Relaxed structures from a DFT study of the etch step (*O)Si(CH3)3 + HF(g) + HF(g) → (*O)SiF(CH3)2 + CH4(g) + HF(g) (HF replacing CH3, with a second HF as the proton's relay) on α-cristobalite SiO2(101) with 2.4 OSiMe3 and 2.4 OH per nm²

They can include metastable forms and reference structures, such as a clean host or a free molecule. Learned potentials proposed many of the starting structures, and made any amorphous part.

A slab (C11FH45O64Si36), relaxed in r2SCAN+rVV10 with the first 40 atoms held:
157
Lattice="12.8567 0 0 -2.0524 12.6918 0 0 0 27.5" pbc="T T F"
H 7.08 2.814 6
H 3.353 5.987 6
H -0.375 9.16 6
H 8.755 12.333 6
H 1.73 0.184 6.474
H 10.859 3.357 6.474
H 7.132 6.53 6.474
H 3.405 9.703 6.474
O 5.86 1.102 7.332
O 2.133 4.275 7.332
O 11.262 7.448 7.332
O 7.535 10.621 7.332
Si 6.589 2.542 7.355
Si 2.862 5.715 7.355
Si -0.866 8.888 7.355
Si 8.264 12.061 7.355
Si 2.254 0.295 7.843
O 9.267 0.518 7.773
Si 11.383 3.467 7.843
O 5.539 3.691 7.773
Si 7.656 6.64 7.843
O 1.812 6.864 7.773
Si 3.929 9.813 7.843
O 10.941 10.037 7.773
O 0 2.816 7.898
O 9.129 5.989 7.898
O 5.402 9.162 7.898
O 1.675 12.335 7.898
Si 5.232 0.017 8.345
O 2.383 1.84 8.29
Si 1.505 3.19 8.345
O 11.512 5.013 8.29
Si 10.634 6.363 8.345
O 7.785 8.186 8.29
Si 6.907 9.536 8.345
O 4.058 11.358 8.29
O 7.806 2.577 8.414
O 4.078 5.75 8.414
O 0.351 8.923 8.414
O 9.481 12.096 8.414
Si 9.103 1.723 8.837
Si 5.375 4.891 8.849
Si 1.65 8.068 8.843
O 10.411 2.671 8.866
O 6.682 5.844 8.867
O 2.957 9.017 8.865
Si 10.778 11.236 8.853
O -0.773 12.19 8.866
O 5.289 0.629 9.839
O 1.523 3.805 9.847
O 10.677 6.987 9.832
O 6.945 10.154 9.839
O 8.868 1.141 10.317
O 5.165 4.305 10.339
O 1.438 7.493 10.332
O 10.573 10.651 10.346
O 2.012 11.48 11.245
Si 4.777 0.238 11.317
O 0.368 1.957 11.288
Si 1.051 3.421 11.345
O 9.487 5.138 11.256
Si 10.18 6.599 11.315
O 5.779 8.298 11.276
Si 6.443 9.77 11.321
O 11.02 0.586 11.733
Si 9.535 1.21 11.781
O 3.69 1.329 11.798
O 7.301 3.767 11.809
Si 5.803 4.367 11.823
O 3.578 6.957 11.787
Si 2.09 7.576 11.807
O 9.087 7.683 11.804
O -0.168 10.114 11.846
Si -1.662 10.72 11.839
O 5.344 10.837 11.824
O -0.035 4.483 11.902
Si 12.493 0.931 12.306
O 9.649 2.73 12.334
Si 8.803 4.107 12.303
O 11.422 6.641 12.34
Si 5.067 7.282 12.319
Si 1.336 10.475 12.325
O 5.997 0.262 12.374
O 2.301 3.46 12.368
O 5.891 5.89 12.371
O 2.174 9.094 12.36
O 7.675 9.82 12.363
O -1.579 12.245 12.378
O 8.611 0.341 12.765
Si 3.56 2.56 12.837
O 4.889 3.483 12.816
O 1.172 6.694 12.789
Si 8.935 8.925 12.827
O 10.262 9.841 12.825
Si 5.24 12.098 12.834
Si -0.161 5.786 12.855
O 12.44 1.529 13.812
O 8.85 4.708 13.812
O 5.09 7.857 13.831
O 1.392 11.109 13.817
H 12.064 2.404 13.946
H 1.109 12.021 13.942
H 8.375 5.529 13.974
H 4.952 8.788 14.032
O 3.332 1.95 14.307
O 8.677 8.326 14.301
O 5.116 11.585 14.35
O -0.365 5.361 14.394
H -0.082 8.478 14.61
H 7.679 2.019 14.903
H 11.069 8.137 14.899
H 5.993 1.536 15.082
H 9.914 0.128 15.203
H 6.558 6.276 15.214
C -0.791 8.057 15.329
C 6.98 1.474 15.545
H 0.91 3.511 15.489
H 3.848 4.784 15.48
H 2.109 6.713 15.71
Si 7.905 8.269 15.737
F 6.681 9.302 15.663
Si -0.321 6.311 15.769
Si 5.489 12.396 15.762
Si 3.118 2.446 15.883
H 5.211 3.756 15.923
H 0.74 1.846 16.042
C 7.21 6.585 16.035
C 4.162 3.969 16.139
C 7.326 12.415 16.065
C 1.312 2.766 16.177
H 7.987 5.832 16.182
H -0.755 8.693 16.218
H 7.718 11.421 16.277
H 6.941 2.002 16.501
H 10.335 5.479 16.496
C 1.403 6.357 16.465
H 3.148 0.113 16.688
H 1.751 5.39 16.825
H 9.524 9.787 16.805
H 9.604 0.365 16.922
C 11.33 5.518 16.944
H 6.595 6.598 16.939
H 3.532 11.365 16.863
H 4.719 0.868 16.961
C 3.645 1.042 16.983
C 9.029 8.854 17.081
C 4.587 11.49 17.111
H 1.15 3.121 17.199
H 4.094 4.335 17.167
H 11.63 4.489 17.16
H 5.022 10.496 17.236
H 1.44 7.06 17.302
H 9.803 8.114 17.289
H 11.264 6.054 17.893
H 3.36 1.249 18.018
H 8.467 9.024 18.002
H 4.652 12.013 18.068

A slab (C11FH45O64Si36), relaxed in r2SCAN+rVV10 with the first 40 atoms held:
157
Lattice="12.8567 0 0 -2.0524 12.6918 0 0 0 27.5" pbc="T T F"
H 7.08 2.814 6
H 3.353 5.987 6
H -0.375 9.16 6
H 8.755 12.333 6
H 1.73 0.184 6.474
H 10.859 3.357 6.474
H 7.132 6.53 6.474
H 3.405 9.703 6.474
O 5.86 1.102 7.332
O 2.133 4.275 7.332
O 11.262 7.448 7.332
O 7.535 10.621 7.332
Si 6.589 2.542 7.355
Si 2.862 5.715 7.355
Si -0.866 8.888 7.355
Si 8.264 12.061 7.355
Si 2.254 0.295 7.843
O 9.267 0.518 7.773
Si 11.383 3.467 7.843
O 5.539 3.691 7.773
Si 7.656 6.64 7.843
O 1.812 6.864 7.773
Si 3.929 9.813 7.843
O 10.941 10.037 7.773
O 0 2.816 7.898
O 9.129 5.989 7.898
O 5.402 9.162 7.898
O 1.675 12.335 7.898
Si 5.232 0.017 8.345
O 2.383 1.84 8.29
Si 1.505 3.19 8.345
O 11.512 5.013 8.29
Si 10.634 6.363 8.345
O 7.785 8.186 8.29
Si 6.907 9.536 8.345
O 4.058 11.358 8.29
O 7.806 2.577 8.414
O 4.078 5.75 8.414
O 0.351 8.923 8.414
O 9.481 12.096 8.414
Si 9.101 1.72 8.839
Si 1.65 8.068 8.847
Si 10.777 11.239 8.843
O 10.409 2.67 8.867
Si 5.379 4.889 8.857
O 6.681 5.847 8.864
O 2.956 9.018 8.865
O -0.774 12.191 8.866
O 5.293 0.646 9.835
O 1.508 3.816 9.843
O 10.682 6.993 9.826
O 6.937 10.144 9.839
O 8.863 1.122 10.314
O 1.442 7.502 10.342
O 10.554 10.657 10.33
O 5.215 4.293 10.351
Si 4.776 0.299 11.323
O 0.295 2.023 11.302
Si 1.008 3.472 11.34
O 9.427 5.198 11.269
Si 10.128 6.651 11.296
Si 6.426 9.842 11.337
O 2.009 11.542 11.26
O 5.742 8.385 11.391
O 9.057 7.779 11.719
O 11 0.567 11.751
Si 9.531 1.236 11.777
O 3.686 1.399 11.783
O 3.547 6.977 11.846
Si 2.073 7.621 11.827
O -0.165 10.141 11.789
Si -1.653 10.753 11.805
O 5.374 10.978 11.771
Si 5.799 4.414 11.861
O -0.061 4.567 11.876
O 7.289 3.791 11.961
O 9.698 2.78 12.235
Si 12.472 0.944 12.3
Si 8.817 4.137 12.335
O 5.884 5.951 12.333
O 2.165 9.147 12.349
Si 1.321 10.518 12.308
O -1.555 12.283 12.327
O 5.98 0.337 12.399
O 2.247 3.503 12.373
O 11.349 6.696 12.352
Si 5.031 7.324 12.392
O 7.681 9.921 12.358
O 8.588 0.455 12.818
Si 3.522 2.618 12.834
O 4.833 3.562 12.838
Si -0.211 5.859 12.839
O 1.109 6.78 12.813
Si 8.936 8.994 12.769
O 10.278 9.891 12.807
Si 5.237 12.178 12.846
O 12.43 1.496 13.825
O 8.878 4.731 13.846
O 1.3 11.155 13.804
O 4.874 7.877 13.896
H 0.98 12.059 13.901
H 12.114 2.391 13.976
H 9.739 4.994 14.187
O 8.684 8.386 14.246
O 3.262 1.995 14.298
H 5.529 8.419 14.349
O 5.112 11.584 14.328
O -0.469 5.421 14.375
H -0.197 8.587 14.732
H 10.976 8.1 14.926
H 5.611 1.486 14.974
H 7.342 1.778 15.112
H 8.765 11.405 15.127
H 0.833 3.654 15.347
C -0.899 8.078 15.399
H 3.822 4.828 15.475
H 2.084 6.79 15.517
C 6.483 1.309 15.604
F 6.683 9.288 15.588
H 10.208 10.542 15.649
Si 8.28 9.058 15.679
Si -0.327 6.347 15.769
Si 4.804 12.189 15.841
Si 2.995 2.524 15.857
H 5.137 3.759 15.945
C 9.143 10.681 15.854
H 2.566 11.122 15.93
H 0.597 2.026 15.998
C 1.197 2.933 16.08
C 4.091 4.003 16.141
C 1.438 6.46 16.336
H -0.944 8.662 16.323
H 3.848 10.078 16.54
C 3.469 11.105 16.543
H 7.152 12.62 16.544
H 6.336 1.826 16.554
H 2.782 0.228 16.726
H 1.835 5.526 16.728
H 10.4 5.45 16.678
H 8.097 6.887 16.786
H 9.035 11.114 16.849
C 3.337 1.121 17.027
C 11.44 5.489 17.012
C 8.544 7.851 17.041
C 6.28 12.126 16.975
H 4.386 0.85 17.105
H 1.041 3.353 17.077
H 1.51 7.214 17.124
H 4.014 4.372 17.167
H 11.776 4.462 17.169
H 9.606 7.694 17.234
H 6.554 11.111 17.258
H 3.207 11.363 17.57
H 6.019 12.668 17.89
H 2.984 1.398 18.025
H 11.457 5.998 17.979
H 8.082 8.204 17.965
